Relaxed structures: R-3m Ba3Nb2O8(0001) on F-43m SiC(111)A

1 cell of Ba3Nb2O8(0001) on 4 of SiC(111)A, with [11-20] along [10-1]; the film is strained by +2.4% and +2.4% in the plane and −1.5% along its normal. The learned potential PET-MAD placed the film on the substrate, for up to three pairs of terminations. DFT then relaxed up to 6 Å on each side of the interface, with the rest of the substrate held and the rest of the film rigid, and the same atoms of each slab alone.

The interface (9 Ba, 36 C, 6 Nb, 24 O and 36 Si atoms), relaxed in r2SCAN+rVV10:
111
Lattice="6.1523 0 0 3.0762 5.3281 0 0 0 56" pbc="T T F"
Si 6.153 1.778 6.854
C 6.152 0.112 7.765
C 4.71 2.61 7.769
C 7.595 2.611 7.766
C 3.075 0.001 7.909
Si 3.076 3.552 8.118
Si 1.622 0.84 8.467
Si 4.528 0.838 8.467
Si 6.153 3.652 8.468
C 3.078 3.552 10.168
C 1.529 0.894 10.342
C 4.625 0.893 10.343
C 6.153 3.541 10.343
Si 3.077 1.789 10.908
Si 6.153 1.775 10.941
Si 4.603 4.433 10.907
Si 7.703 4.432 10.908
C 3.076 1.776 12.802
C 6.152 1.776 12.802
C 4.614 4.44 12.802
C 7.69 4.44 12.802
Si 0 0 13.43
Si 3.076 0 13.43
Si 1.538 2.664 13.43
Si 4.614 2.664 13.43
C 0 0 15.314
C 3.076 0 15.314
C 1.538 2.664 15.314
C 4.614 2.664 15.314
Si 1.538 0.888 15.942
Si 4.614 0.888 15.942
Si 3.076 3.552 15.942
Si 6.152 3.552 15.942
C 1.538 0.888 17.826
C 4.614 0.888 17.826
C 3.076 3.552 17.826
C 6.152 3.552 17.826
Si 3.076 1.776 18.454
Si 6.152 1.776 18.454
Si 4.614 4.44 18.454
Si 7.69 4.44 18.454
C 3.076 1.776 20.337
C 6.152 1.776 20.337
C 4.614 4.44 20.337
C 7.69 4.44 20.337
Si 0 0 20.965
Si 3.076 0 20.965
Si 1.538 2.664 20.965
Si 4.614 2.664 20.965
C 0 0 22.849
C 3.076 0 22.849
C 1.538 2.664 22.849
C 4.614 2.664 22.849
Si 1.54 0.887 23.48
Si 4.613 0.889 23.476
Si 3.078 3.551 23.48
Si 6.15 3.553 23.476
C 6.148 3.554 25.342
C 1.541 0.885 25.373
C 4.613 0.888 25.363
C 3.08 3.551 25.373
Si 3.077 1.775 25.978
Si 6.153 1.77 25.995
Si 4.61 4.442 26.023
Si 7.695 4.442 25.999
C 6.157 1.843 27.838
C 7.631 4.402 27.841
C 3.076 1.775 27.916
C 4.663 4.412 27.899
Si 4.64 2.66 28.409
Si 7.668 2.677 28.415
Si 6.167 5.305 28.407
Ba 6.123 0.013 29.909
O 7.587 2.719 30.134
O 4.699 2.607 30.177
O 6.237 5.286 30.178
Nb 6.079 3.597 31.195
Ba 3.067 1.785 32.176
O 4.352 4.588 32.187
O 6.96 3.113 32.736
Nb 3.881 4.868 34.02
O 2.341 0.389 34.585
O 5.439 0.466 34.588
O 3.819 3.112 34.582
Ba 6.944 3.101 35.298
Ba 3.868 1.325 36.624
O 0.845 1.309 37.334
O 5.363 3.942 37.337
O 8.463 4.044 37.341
Nb 3.867 4.875 37.929
O 3.864 1.327 39.17
Ba 6.944 3.097 39.465
O 3.868 4.879 39.76
Nb 3.866 1.324 41.002
O 2.363 2.242 41.597
O 5.417 2.165 41.593
O 6.896 4.888 41.591
Ba 3.868 4.877 42.307
Ba 6.944 3.101 43.633
O 5.363 0.39 44.345
O 2.311 0.492 44.35
O 3.921 3.085 44.343
Nb 3.867 1.323 44.922
O 6.928 3.088 46.147
Ba 3.87 4.881 46.574
O 3.868 1.319 46.759
Nb 6.942 3.102 47.986
O 6.469 1.415 48.589
O 2.494 3.534 48.574
O 5.721 4.363 48.582
Ba 3.866 1.324 49.167

The strained slab of R-3m Ba3Nb2O8(0001) alone (9 Ba, 6 Nb and 24 O atoms), relaxed in r2SCAN+rVV10:
39
Lattice="6.1523 0 0 3.0762 5.3281 0 0 0 33.6" pbc="T T F"
Ba 3.949 4.841 7.115
O 7.462 4.696 7.471
O 5.293 2.628 7.723
O 2.062 1.776 7.827
Nb 6.995 3.101 8.28
O 3.742 4.981 9.506
Ba 3.961 1.129 9.705
O 6.934 3.472 10.086
Nb 3.864 4.866 11.335
O 2.342 0.383 11.909
O 5.441 0.46 11.913
O 3.821 3.106 11.907
Ba 6.946 3.095 12.623
Ba 3.869 1.319 13.949
O 0.846 1.303 14.659
O 5.365 3.936 14.661
O 8.465 4.038 14.666
Nb 3.868 4.87 15.253
O 3.865 1.321 16.495
Ba 6.945 3.091 16.79
O 3.869 4.873 17.085
Nb 3.868 1.318 18.327
O 2.364 2.236 18.922
O 5.418 2.159 18.918
O 6.897 4.882 18.915
Ba 3.87 4.871 19.632
Ba 6.945 3.095 20.958
O 5.365 0.384 21.67
O 2.312 0.486 21.674
O 3.922 3.079 21.668
Nb 3.868 1.318 22.247
O 6.93 3.082 23.472
Ba 3.871 4.875 23.899
O 3.869 1.314 24.084
Nb 6.944 3.096 25.311
O 6.471 1.409 25.914
O 2.495 3.528 25.898
O 5.723 4.357 25.907
Ba 3.867 1.318 26.491
